Relaxed structures from a DFT study of an adlayer of Me-amd on Ru(10-15)

They can include metastable forms and reference structures, such as a clean host or a free molecule. Learned potentials proposed many of the starting structures, and made any amorphous part.

A slab (C4H9N2Ru80), relaxed in rev-vdW-DF2 with the first 40 atoms held:
95
Lattice="12.5651 0 0 -1.1695 10.7792 0 0 0 27.5" pbc="T T F"
Ru 6.883 0.747 6
Ru 6.591 3.442 6
Ru 6.299 6.136 6
Ru 6.006 8.831 6
Ru 0.308 0.034 6.134
Ru 0.016 2.728 6.134
Ru -0.276 5.423 6.134
Ru -0.569 8.118 6.134
Ru 4.544 1.856 6.803
Ru 4.252 4.551 6.803
Ru 3.96 7.246 6.803
Ru 3.667 9.941 6.803
Ru 10.535 1.143 6.937
Ru 10.242 3.838 6.937
Ru 9.95 6.533 6.937
Ru 9.657 9.227 6.937
Ru 2.498 0.271 7.607
Ru 2.205 2.966 7.607
Ru 1.913 5.661 7.607
Ru 1.621 8.355 7.607
Ru 8.196 2.252 7.741
Ru 7.903 4.947 7.741
Ru 7.611 7.642 7.741
Ru 7.318 10.337 7.741
Ru 0.159 1.381 8.41
Ru -0.134 4.075 8.41
Ru -0.426 6.77 8.41
Ru -0.718 9.465 8.41
Ru 6.149 0.667 8.544
Ru 5.857 3.362 8.544
Ru 5.564 6.057 8.544
Ru 5.272 8.752 8.544
Ru 10.385 2.49 9.214
Ru 10.092 5.185 9.214
Ru 9.8 7.88 9.214
Ru 9.508 10.574 9.214
Ru 3.81 1.777 9.348
Ru 3.518 4.471 9.348
Ru 3.225 7.166 9.348
Ru 2.933 9.861 9.348
Ru 8.347 0.904 10.007
Ru 8.054 3.601 10.008
Ru 7.762 6.297 10.008
Ru 7.473 8.991 10.008
Ru 1.768 0.194 10.116
Ru 1.476 2.886 10.113
Ru 1.183 5.581 10.113
Ru 0.891 8.272 10.116
Ru 6.004 2.017 10.795
Ru 5.711 4.71 10.795
Ru 5.419 7.403 10.793
Ru 5.125 10.101 10.795
Ru 11.978 1.306 10.937
Ru 11.685 3.995 10.95
Ru 11.395 6.681 10.938
Ru 11.093 9.383 10.939
Ru 3.928 0.424 11.646
Ru 3.638 3.119 11.646
Ru 3.345 5.817 11.646
Ru 3.051 8.513 11.646
Ru 9.639 2.411 11.714
Ru 9.346 5.102 11.713
Ru 9.043 7.796 11.735
Ru 8.751 10.494 11.736
Ru 1.587 1.534 12.328
Ru 1.291 4.229 12.331
Ru 1 6.924 12.329
Ru 0.703 9.618 12.324
Ru 7.552 0.82 12.47
Ru 7.257 3.515 12.472
Ru 6.968 6.212 12.471
Ru 6.676 8.905 12.47
Ru 11.921 2.674 13.124
Ru 11.627 5.331 13.127
Ru 11.304 8.061 13.086
Ru 11.015 10.718 13.085
Ru 5.329 1.941 13.231
Ru 5.035 4.637 13.229
Ru 4.741 7.332 13.229
Ru 4.449 10.026 13.232
N 11.068 2.754 14.958
N 10.793 5.057 14.955
H 11.566 0.731 15.238
H 10.786 7.144 15.21
H 9.822 1.073 15.395
H 9.182 6.393 15.391
C 10.525 3.858 15.493
C 10.828 1.47 15.615
C 10.256 6.253 15.604
H 9.016 2.814 16.618
H 10.98 1.529 16.705
C 9.601 3.74 16.679
H 8.896 4.577 16.717
H 10.429 6.245 16.693
H 10.162 3.723 17.628

A slab (C4H9N2Ru80), relaxed in rev-vdW-DF2 with the first 40 atoms held:
95
Lattice="12.5651 0 0 -1.1695 10.7792 0 0 0 27.5" pbc="T T F"
Ru 6.883 0.747 6
Ru 6.591 3.442 6
Ru 6.299 6.136 6
Ru 6.006 8.831 6
Ru 0.308 0.034 6.134
Ru 0.016 2.728 6.134
Ru -0.276 5.423 6.134
Ru -0.569 8.118 6.134
Ru 4.544 1.856 6.803
Ru 4.252 4.551 6.803
Ru 3.96 7.246 6.803
Ru 3.667 9.941 6.803
Ru 10.535 1.143 6.937
Ru 10.242 3.838 6.937
Ru 9.95 6.533 6.937
Ru 9.657 9.227 6.937
Ru 2.498 0.271 7.607
Ru 2.205 2.966 7.607
Ru 1.913 5.661 7.607
Ru 1.621 8.355 7.607
Ru 8.196 2.252 7.741
Ru 7.903 4.947 7.741
Ru 7.611 7.642 7.741
Ru 7.318 10.337 7.741
Ru 0.159 1.381 8.41
Ru -0.134 4.075 8.41
Ru -0.426 6.77 8.41
Ru -0.718 9.465 8.41
Ru 6.149 0.667 8.544
Ru 5.857 3.362 8.544
Ru 5.564 6.057 8.544
Ru 5.272 8.752 8.544
Ru 10.385 2.49 9.214
Ru 10.092 5.185 9.214
Ru 9.8 7.88 9.214
Ru 9.508 10.574 9.214
Ru 3.81 1.777 9.348
Ru 3.518 4.471 9.348
Ru 3.225 7.166 9.348
Ru 2.933 9.861 9.348
Ru 8.347 0.903 10.007
Ru 8.053 3.601 10.008
Ru 7.762 6.297 10.007
Ru 7.473 8.991 10.008
Ru 1.768 0.194 10.116
Ru 1.476 2.886 10.114
Ru 1.183 5.581 10.113
Ru 0.892 8.273 10.116
Ru 6.003 2.017 10.795
Ru 5.71 4.71 10.795
Ru 5.418 7.403 10.793
Ru 5.125 10.101 10.795
Ru 11.977 1.308 10.939
Ru 11.395 6.682 10.937
Ru 11.093 9.383 10.938
Ru 11.685 3.994 10.95
Ru 3.928 0.424 11.646
Ru 3.638 3.119 11.646
Ru 3.344 5.817 11.646
Ru 3.051 8.513 11.646
Ru 9.637 2.411 11.713
Ru 9.346 5.102 11.713
Ru 9.043 7.796 11.735
Ru 8.751 10.494 11.735
Ru 1.585 1.534 12.329
Ru 1.291 4.228 12.332
Ru 1.001 6.925 12.329
Ru 0.703 9.618 12.324
Ru 7.552 0.82 12.47
Ru 7.257 3.515 12.472
Ru 6.968 6.212 12.471
Ru 6.676 8.905 12.47
Ru 11.914 2.675 13.127
Ru 11.63 5.334 13.124
Ru 11.302 8.062 13.085
Ru 11.016 10.718 13.086
Ru 5.329 1.941 13.231
Ru 5.035 4.637 13.229
Ru 4.741 7.332 13.229
Ru 4.449 10.026 13.232
N 11.004 2.762 14.938
N 10.779 5.071 14.943
H 11.434 0.723 15.213
H 10.836 7.152 15.234
H 9.701 1.113 15.326
H 9.198 6.454 15.344
C 10.466 3.874 15.461
C 10.711 1.48 15.578
C 10.259 6.274 15.592
H 8.921 2.844 16.554
C 9.494 3.776 16.61
H 8.779 4.606 16.588
H 10.834 1.529 16.672
H 10.391 6.242 16.686
H 10.012 3.799 17.583

A slab (C4H9N2Ru80), relaxed in rev-vdW-DF2 with the first 40 atoms held:
95
Lattice="12.5651 0 0 -1.1695 10.7792 0 0 0 27.5" pbc="T T F"
Ru 6.883 0.747 6
Ru 6.591 3.442 6
Ru 6.299 6.136 6
Ru 6.006 8.831 6
Ru 0.308 0.034 6.134
Ru 0.016 2.728 6.134
Ru -0.276 5.423 6.134
Ru -0.569 8.118 6.134
Ru 4.544 1.856 6.803
Ru 4.252 4.551 6.803
Ru 3.96 7.246 6.803
Ru 3.667 9.941 6.803
Ru 10.535 1.143 6.937
Ru 10.242 3.838 6.937
Ru 9.95 6.533 6.937
Ru 9.657 9.227 6.937
Ru 2.498 0.271 7.607
Ru 2.205 2.966 7.607
Ru 1.913 5.661 7.607
Ru 1.621 8.355 7.607
Ru 8.196 2.252 7.741
Ru 7.903 4.947 7.741
Ru 7.611 7.642 7.741
Ru 7.318 10.337 7.741
Ru 0.159 1.381 8.41
Ru -0.134 4.075 8.41
Ru -0.426 6.77 8.41
Ru -0.718 9.465 8.41
Ru 6.149 0.667 8.544
Ru 5.857 3.362 8.544
Ru 5.564 6.057 8.544
Ru 5.272 8.752 8.544
Ru 10.385 2.49 9.214
Ru 10.092 5.185 9.214
Ru 9.8 7.88 9.214
Ru 9.508 10.574 9.214
Ru 3.81 1.777 9.348
Ru 3.518 4.471 9.348
Ru 3.225 7.166 9.348
Ru 2.933 9.861 9.348
Ru 8.345 0.906 10.008
Ru 8.055 3.602 10.007
Ru 7.765 6.296 10.008
Ru 7.47 8.988 10.007
Ru 1.768 0.191 10.114
Ru 1.476 2.886 10.113
Ru 1.184 5.578 10.116
Ru 0.891 8.279 10.116
Ru 6.003 2.015 10.795
Ru 5.711 4.708 10.793
Ru 5.417 7.406 10.795
Ru 5.126 10.101 10.795
Ru 11.687 3.987 10.938
Ru 11.385 6.688 10.938
Ru 11.1 9.392 10.938
Ru 11.977 1.3 10.951
Ru 3.93 0.425 11.646
Ru 3.637 3.122 11.646
Ru 3.343 5.818 11.646
Ru 3.051 8.509 11.646
Ru 9.638 2.407 11.712
Ru 9.336 5.102 11.735
Ru 9.043 7.799 11.735
Ru 8.761 10.495 11.713
Ru 1.583 1.534 12.332
Ru 1.293 4.23 12.329
Ru 0.995 6.923 12.324
Ru 0.708 9.618 12.329
Ru 7.549 0.82 12.472
Ru 7.26 3.517 12.471
Ru 6.968 6.21 12.47
Ru 6.675 8.904 12.47
Ru 11.92 2.638 13.126
Ru 11.596 5.367 13.086
Ru 11.308 8.023 13.085
Ru 11.039 10.759 13.126
Ru 5.328 1.942 13.229
Ru 5.033 4.637 13.229
Ru 4.742 7.331 13.232
Ru 4.452 10.026 13.231
N 11.302 0.06 14.937
N 11.054 2.367 14.937
H 11.067 4.45 15.224
H 10.6 8.809 15.218
H 9.443 3.72 15.317
H 8.858 9.169 15.332
C 10.75 1.167 15.456
C 10.504 3.561 15.578
C 9.862 9.555 15.581
H 8.998 1.842 16.509
H 9.268 0.097 16.605
C 9.771 1.07 16.6
H 10.623 3.533 16.673
H 9.987 9.607 16.675
H 10.27 1.203 17.574

A slab (C4H9N2Ru80), relaxed in rev-vdW-DF2 with the first 40 atoms held:
95
Lattice="12.5651 0 0 -1.1695 10.7792 0 0 0 27.5" pbc="T T F"
Ru 6.883 0.747 6
Ru 6.591 3.442 6
Ru 6.299 6.136 6
Ru 6.006 8.831 6
Ru 0.308 0.034 6.134
Ru 0.016 2.728 6.134
Ru -0.276 5.423 6.134
Ru -0.569 8.118 6.134
Ru 4.544 1.856 6.803
Ru 4.252 4.551 6.803
Ru 3.96 7.246 6.803
Ru 3.667 9.941 6.803
Ru 10.535 1.143 6.937
Ru 10.242 3.838 6.937
Ru 9.95 6.533 6.937
Ru 9.657 9.227 6.937
Ru 2.498 0.271 7.607
Ru 2.205 2.966 7.607
Ru 1.913 5.661 7.607
Ru 1.621 8.355 7.607
Ru 8.196 2.252 7.741
Ru 7.903 4.947 7.741
Ru 7.611 7.642 7.741
Ru 7.318 10.337 7.741
Ru 0.159 1.381 8.41
Ru -0.134 4.075 8.41
Ru -0.426 6.77 8.41
Ru -0.718 9.465 8.41
Ru 6.149 0.667 8.544
Ru 5.857 3.362 8.544
Ru 5.564 6.057 8.544
Ru 5.272 8.752 8.544
Ru 10.385 2.49 9.214
Ru 10.092 5.185 9.214
Ru 9.8 7.88 9.214
Ru 9.508 10.574 9.214
Ru 3.81 1.777 9.348
Ru 3.518 4.471 9.348
Ru 3.225 7.166 9.348
Ru 2.933 9.861 9.348
Ru 8.347 0.907 10.008
Ru 8.057 3.602 10.008
Ru 7.762 6.293 10.007
Ru 7.468 8.99 10.008
Ru 1.768 0.191 10.113
Ru 1.477 2.883 10.116
Ru 1.183 5.584 10.116
Ru 0.891 8.275 10.114
Ru 6.003 2.013 10.793
Ru 5.709 4.711 10.795
Ru 5.419 7.406 10.795
Ru 5.126 10.1 10.795
Ru 11.98 1.292 10.937
Ru 11.678 3.994 10.938
Ru 11.393 6.697 10.939
Ru 11.1 9.384 10.951
Ru 3.929 0.428 11.646
Ru 3.635 3.123 11.646
Ru 3.343 5.814 11.646
Ru 3.053 8.509 11.646
Ru 9.628 2.407 11.735
Ru 9.336 5.104 11.735
Ru 9.053 7.8 11.712
Ru 8.761 10.492 11.713
Ru 1.585 1.535 12.329
Ru 1.288 4.228 12.324
Ru 1.001 6.923 12.329
Ru 0.706 9.618 12.332
Ru 7.553 0.822 12.471
Ru 7.261 3.516 12.47
Ru 6.967 6.21 12.47
Ru 6.672 8.905 12.472
Ru 11.887 2.672 13.085
Ru 11.601 5.329 13.086
Ru 11.331 8.064 13.126
Ru 11.044 10.723 13.125
Ru 5.326 1.942 13.229
Ru 5.034 4.636 13.232
Ru 4.744 7.331 13.231
Ru 4.451 10.027 13.229
N 10.417 8.146 14.934
N 10.187 10.454 14.942
H 11.407 1.756 15.23
H 10.846 6.105 15.208
H 9.773 1.053 15.348
H 9.111 6.496 15.307
C 9.875 9.256 15.458
C 10.834 0.877 15.592
C 10.119 6.862 15.568
H 8.283 8.244 16.491
C 8.9 9.145 16.603
H 8.226 10.006 16.634
H 10.972 0.847 16.685
H 10.232 6.908 16.663
H 9.419 9.08 17.573

A slab (C4H9N2Ru80), relaxed in rev-vdW-DF2 with the first 40 atoms held:
95
Lattice="12.5651 0 0 -1.1695 10.7792 0 0 0 27.5" pbc="T T F"
Ru 6.883 0.747 6
Ru 6.591 3.442 6
Ru 6.299 6.136 6
Ru 6.006 8.831 6
Ru 0.308 0.034 6.134
Ru 0.016 2.728 6.134
Ru -0.276 5.423 6.134
Ru -0.569 8.118 6.134
Ru 4.544 1.856 6.803
Ru 4.252 4.551 6.803
Ru 3.96 7.246 6.803
Ru 3.667 9.941 6.803
Ru 10.535 1.143 6.937
Ru 10.242 3.838 6.937
Ru 9.95 6.533 6.937
Ru 9.657 9.227 6.937
Ru 2.498 0.271 7.607
Ru 2.205 2.966 7.607
Ru 1.913 5.661 7.607
Ru 1.621 8.355 7.607
Ru 8.196 2.252 7.741
Ru 7.903 4.947 7.741
Ru 7.611 7.642 7.741
Ru 7.318 10.337 7.741
Ru 0.159 1.381 8.41
Ru -0.134 4.075 8.41
Ru -0.426 6.77 8.41
Ru -0.718 9.465 8.41
Ru 6.149 0.667 8.544
Ru 5.857 3.362 8.544
Ru 5.564 6.057 8.544
Ru 5.272 8.752 8.544
Ru 10.385 2.49 9.214
Ru 10.092 5.185 9.214
Ru 9.8 7.88 9.214
Ru 9.508 10.574 9.214
Ru 3.81 1.777 9.348
Ru 3.518 4.471 9.348
Ru 3.225 7.166 9.348
Ru 2.933 9.861 9.348
Ru 8.344 0.905 10.015
Ru 8.049 3.6 10.021
Ru 7.759 6.295 10.014
Ru 7.474 8.991 10.009
Ru 1.769 0.19 10.115
Ru 1.48 2.886 10.114
Ru 1.184 5.583 10.115
Ru 0.891 8.276 10.114
Ru 6 2.016 10.772
Ru 5.708 4.709 10.773
Ru 5.416 7.4 10.791
Ru 5.123 10.104 10.791
Ru 11.963 1.3 10.938
Ru 11.668 3.993 10.94
Ru 11.378 6.686 10.938
Ru 11.087 9.383 10.937
Ru 3.929 0.437 11.645
Ru 3.648 3.123 11.644
Ru 3.347 5.806 11.644
Ru 9.62 2.406 11.741
Ru 9.327 5.103 11.743
Ru 9.04 7.798 11.746
Ru 3.037 8.509 11.651
Ru 8.747 10.492 11.746
Ru 1.572 1.534 12.321
Ru 1.278 4.226 12.322
Ru 0.989 6.923 12.326
Ru 0.698 9.618 12.326
Ru 7.525 0.83 12.478
Ru 7.207 3.51 12.484
Ru 6.944 6.196 12.477
Ru 6.67 8.905 12.466
Ru 11.893 2.654 13.086
Ru 11.599 5.348 13.085
Ru 11.302 8.044 13.083
Ru 11.013 10.739 13.084
Ru 4.737 7.358 13.221
Ru 4.451 9.998 13.222
Ru 5.285 1.941 13.302
Ru 4.993 4.63 13.303
N 4.409 2.034 15.131
N 4.155 4.348 15.13
H 4.926 0.039 15.509
H 3.168 0.337 15.517
H 2.573 5.733 15.513
H 4.223 6.407 15.508
C 3.838 3.142 15.633
C 4.146 0.76 15.808
C 3.619 5.534 15.806
H 2.278 2.079 16.673
C 2.816 3.031 16.737
H 2.077 3.836 16.663
H 4.196 0.857 16.905
H 3.687 5.45 16.903
H 3.284 3.09 17.734

A slab (C8H18N4Ru80), relaxed in rev-vdW-DF2 with the first 40 atoms held:
110
Lattice="12.5651 0 0 -1.1695 10.7792 0 0 0 27.5" pbc="T T F"
Ru 6.883 0.747 6
Ru 6.591 3.442 6
Ru 6.299 6.136 6
Ru 6.006 8.831 6
Ru 0.308 0.034 6.134
Ru 0.016 2.728 6.134
Ru -0.276 5.423 6.134
Ru -0.569 8.118 6.134
Ru 4.544 1.856 6.803
Ru 4.252 4.551 6.803
Ru 3.96 7.246 6.803
Ru 3.667 9.941 6.803
Ru 10.535 1.143 6.937
Ru 10.242 3.838 6.937
Ru 9.95 6.533 6.937
Ru 9.657 9.227 6.937
Ru 2.498 0.271 7.607
Ru 2.205 2.966 7.607
Ru 1.913 5.661 7.607
Ru 1.621 8.355 7.607
Ru 8.196 2.252 7.741
Ru 7.903 4.947 7.741
Ru 7.611 7.642 7.741
Ru 7.318 10.337 7.741
Ru 0.159 1.381 8.41
Ru -0.134 4.075 8.41
Ru -0.426 6.77 8.41
Ru -0.718 9.465 8.41
Ru 6.149 0.667 8.544
Ru 5.857 3.362 8.544
Ru 5.564 6.057 8.544
Ru 5.272 8.752 8.544
Ru 10.385 2.49 9.214
Ru 10.092 5.185 9.214
Ru 9.8 7.88 9.214
Ru 9.508 10.574 9.214
Ru 3.81 1.777 9.348
Ru 3.518 4.471 9.348
Ru 3.225 7.166 9.348
Ru 2.933 9.861 9.348
Ru 8.343 0.903 10.013
Ru 8.046 3.6 10.02
Ru 7.758 6.296 10.014
Ru 7.476 8.991 10.008
Ru 1.77 0.194 10.118
Ru 1.479 2.886 10.115
Ru 1.185 5.583 10.117
Ru 0.892 8.273 10.118
Ru 6.002 2.017 10.774
Ru 5.709 4.709 10.776
Ru 5.419 7.399 10.788
Ru 5.124 10.105 10.79
Ru 11.975 1.309 10.943
Ru 11.391 6.678 10.942
Ru 11.09 9.383 10.94
Ru 11.68 3.994 10.957
Ru 3.932 0.434 11.642
Ru 3.65 3.122 11.64
Ru 3.35 5.808 11.641
Ru 9.629 2.407 11.712
Ru 9.336 5.103 11.714
Ru 9.041 7.797 11.737
Ru 3.039 8.512 11.651
Ru 8.748 10.493 11.738
Ru 1.579 1.535 12.329
Ru 1.285 4.227 12.332
Ru 0.996 6.926 12.334
Ru 0.7 9.617 12.329
Ru 7.528 0.83 12.478
Ru 7.207 3.51 12.486
Ru 6.948 6.198 12.479
Ru 6.675 8.905 12.467
Ru 11.918 2.673 13.131
Ru 11.63 5.333 13.131
Ru 11.305 8.065 13.088
Ru 11.019 10.716 13.088
Ru 4.743 7.359 13.22
Ru 4.458 9.999 13.223
Ru 5.294 1.942 13.303
Ru 4.999 4.63 13.304
N 10.963 2.746 14.924
N 10.7 5.053 14.918
N 4.346 2.026 15.104
N 4.067 4.338 15.093
H 11.423 0.719 15.231
H 9.677 1.067 15.247
H 9.059 6.389 15.218
H 10.675 7.132 15.219
H 3.106 0.311 15.413
C 10.369 3.848 15.408
H 2.43 5.686 15.366
H 4.864 0.04 15.514
C 10.105 6.236 15.537
H 4.058 6.398 15.47
C 10.662 1.46 15.553
C 3.724 3.126 15.561
C 3.459 5.509 15.729
C 4.057 0.75 15.764
H 8.537 4.506 16.324
H 8.807 2.761 16.426
H 1.845 3.768 16.391
H 2.121 2.024 16.495
C 9.305 3.736 16.472
C 2.609 3.002 16.573
H 10.161 6.198 16.638
H 10.721 1.516 16.653
H 3.453 5.424 16.829
H 4.036 0.85 16.862
H 9.721 3.862 17.486
H 2.975 3.123 17.606

A slab (C8H18N4Ru80), relaxed in rev-vdW-DF2 with the first 40 atoms held:
110
Lattice="12.5651 0 0 -1.1695 10.7792 0 0 0 27.5" pbc="T T F"
Ru 6.883 0.747 6
Ru 6.591 3.442 6
Ru 6.299 6.136 6
Ru 6.006 8.831 6
Ru 0.308 0.034 6.134
Ru 0.016 2.728 6.134
Ru -0.276 5.423 6.134
Ru -0.569 8.118 6.134
Ru 4.544 1.856 6.803
Ru 4.252 4.551 6.803
Ru 3.96 7.246 6.803
Ru 3.667 9.941 6.803
Ru 10.535 1.143 6.937
Ru 10.242 3.838 6.937
Ru 9.95 6.533 6.937
Ru 9.657 9.227 6.937
Ru 2.498 0.271 7.607
Ru 2.205 2.966 7.607
Ru 1.913 5.661 7.607
Ru 1.621 8.355 7.607
Ru 8.196 2.252 7.741
Ru 7.903 4.947 7.741
Ru 7.611 7.642 7.741
Ru 7.318 10.337 7.741
Ru 0.159 1.381 8.41
Ru -0.134 4.075 8.41
Ru -0.426 6.77 8.41
Ru -0.718 9.465 8.41
Ru 6.149 0.667 8.544
Ru 5.857 3.362 8.544
Ru 5.564 6.057 8.544
Ru 5.272 8.752 8.544
Ru 10.385 2.49 9.214
Ru 10.092 5.185 9.214
Ru 9.8 7.88 9.214
Ru 9.508 10.574 9.214
Ru 3.81 1.777 9.348
Ru 3.518 4.471 9.348
Ru 3.225 7.166 9.348
Ru 2.933 9.861 9.348
Ru 8.342 0.907 10.014
Ru 8.061 3.602 10.008
Ru 7.758 6.293 10.014
Ru 7.462 8.99 10.02
Ru 1.769 0.193 10.117
Ru 1.477 2.883 10.118
Ru 1.185 5.583 10.118
Ru 0.894 8.276 10.114
Ru 6.003 2.009 10.788
Ru 5.708 4.715 10.79
Ru 5.417 7.407 10.775
Ru 5.124 10.099 10.776
Ru 11.976 1.289 10.942
Ru 11.675 3.993 10.94
Ru 11.39 6.699 10.943
Ru 11.095 9.384 10.957
Ru 3.935 0.419 11.641
Ru 3.347 5.823 11.642
Ru 3.065 8.511 11.639
Ru 9.626 2.407 11.737
Ru 3.624 3.122 11.651
Ru 9.332 5.103 11.738
Ru 9.044 7.797 11.712
Ru 8.751 10.493 11.714
Ru 1.58 1.537 12.334
Ru 1.285 4.228 12.329
Ru 0.993 6.925 12.329
Ru 0.7 9.616 12.331
Ru 7.532 0.809 12.479
Ru 7.259 3.516 12.467
Ru 6.943 6.22 12.479
Ru 6.622 8.9 12.486
Ru 11.89 2.676 13.088
Ru 11.605 5.327 13.088
Ru 11.333 8.062 13.131
Ru 11.046 10.723 13.131
Ru 5.327 1.97 13.22
Ru 5.043 4.61 13.223
Ru 4.708 7.331 13.304
Ru 4.414 10.02 13.304
N 10.371 8.137 14.921
N 10.12 10.445 14.92
N 3.738 7.414 15.093
N 3.467 9.727 15.085
H 9.665 1.023 15.226
H 11.293 1.744 15.229
H 10.807 6.104 15.228
H 9.065 6.471 15.227
H 3.004 0.305 15.341
H 2.485 5.704 15.374
C 9.781 9.241 15.406
C 10.709 0.855 15.544
H 4.635 1.006 15.475
H 4.239 5.425 15.509
C 10.052 6.853 15.544
C 3.111 8.515 15.542
C 4.026 0.119 15.719
C 3.431 6.138 15.745
H 8.152 8.188 16.34
H 1.222 9.166 16.344
H 1.479 7.419 16.43
H 7.996 9.948 16.388
C 1.975 8.39 16.531
C 8.712 9.122 16.465
H 10.767 0.812 16.645
H 10.098 6.907 16.645
H 4.002 0.027 16.818
H 3.39 6.236 16.843
H 9.138 9.131 17.483
H 2.322 8.493 17.573

A slab (C8H18N4Ru80), relaxed in rev-vdW-DF2 with the first 40 atoms held:
110
Lattice="12.5651 0 0 -1.1695 10.7792 0 0 0 27.5" pbc="T T F"
Ru 6.883 0.747 6
Ru 6.591 3.442 6
Ru 6.299 6.136 6
Ru 6.006 8.831 6
Ru 0.308 0.034 6.134
Ru 0.016 2.728 6.134
Ru -0.276 5.423 6.134
Ru -0.569 8.118 6.134
Ru 4.544 1.856 6.803
Ru 4.252 4.551 6.803
Ru 3.96 7.246 6.803
Ru 3.667 9.941 6.803
Ru 10.535 1.143 6.937
Ru 10.242 3.838 6.937
Ru 9.95 6.533 6.937
Ru 9.657 9.227 6.937
Ru 2.498 0.271 7.607
Ru 2.205 2.966 7.607
Ru 1.913 5.661 7.607
Ru 1.621 8.355 7.607
Ru 8.196 2.252 7.741
Ru 7.903 4.947 7.741
Ru 7.611 7.642 7.741
Ru 7.318 10.337 7.741
Ru 0.159 1.381 8.41
Ru -0.134 4.075 8.41
Ru -0.426 6.77 8.41
Ru -0.718 9.465 8.41
Ru 6.149 0.667 8.544
Ru 5.857 3.362 8.544
Ru 5.564 6.057 8.544
Ru 5.272 8.752 8.544
Ru 10.385 2.49 9.214
Ru 10.092 5.185 9.214
Ru 9.8 7.88 9.214
Ru 9.508 10.574 9.214
Ru 3.81 1.777 9.348
Ru 3.518 4.471 9.348
Ru 3.225 7.166 9.348
Ru 2.933 9.861 9.348
Ru 8.342 0.907 10.012
Ru 8.06 3.602 10.007
Ru 7.757 6.292 10.012
Ru 7.461 8.99 10.019
Ru 1.768 0.192 10.117
Ru 1.478 2.883 10.119
Ru 1.186 5.584 10.121
Ru 0.895 8.277 10.118
Ru 6.004 2.009 10.784
Ru 5.709 4.715 10.789
Ru 5.42 7.406 10.764
Ru 5.126 10.098 10.769
Ru 11.977 1.29 10.94
Ru 11.677 3.994 10.936
Ru 11.393 6.698 10.943
Ru 11.097 9.382 10.957
Ru 3.936 0.416 11.643
Ru 3.35 5.828 11.647
Ru 3.064 8.512 11.649
Ru 9.621 2.404 11.74
Ru 3.627 3.122 11.652
Ru 9.33 5.105 11.738
Ru 9.04 7.801 11.713
Ru 8.75 10.49 11.713
Ru 1.579 1.536 12.336
Ru 1.285 4.226 12.33
Ru 0.997 6.926 12.334
Ru 0.702 9.617 12.338
Ru 7.541 0.818 12.472
Ru 7.263 3.514 12.465
Ru 6.948 6.213 12.476
Ru 6.635 8.893 12.476
Ru 11.885 2.676 13.084
Ru 11.603 5.325 13.085
Ru 11.324 8.061 13.13
Ru 11.036 10.723 13.129
Ru 5.32 1.968 13.216
Ru 5.043 4.609 13.221
Ru 4.702 7.335 13.3
Ru 4.412 10.02 13.301
N 10.294 8.129 14.885
N 10.054 10.439 14.889
H 9.593 1.021 15.137
H 8.978 6.461 15.134
H 11.221 1.732 15.226
H 10.718 6.097 15.209
H 3.702 5.496 15.267
N 4.313 7.497 15.288
C 9.684 9.232 15.344
N 4.393 9.823 15.339
C 10.621 0.842 15.501
H 5.577 1.137 15.481
C 9.95 6.845 15.493
C 4.018 6.253 16.003
C 4.331 8.646 15.982
C 5.587 0.261 16.151
H 8.028 8.16 16.213
H 7.821 9.918 16.173
C 8.552 9.116 16.338
H 4.902 5.862 16.538
H 10.627 0.782 16.603
H 9.951 6.899 16.595
H 3.185 6.372 16.715
H 4.708 0.335 16.814
H 6.506 0.338 16.761
H 8.907 9.182 17.38
C 4.271 8.621 17.491
H 3.246 8.816 17.847
H 4.59 7.655 17.892
H 4.917 9.397 17.921
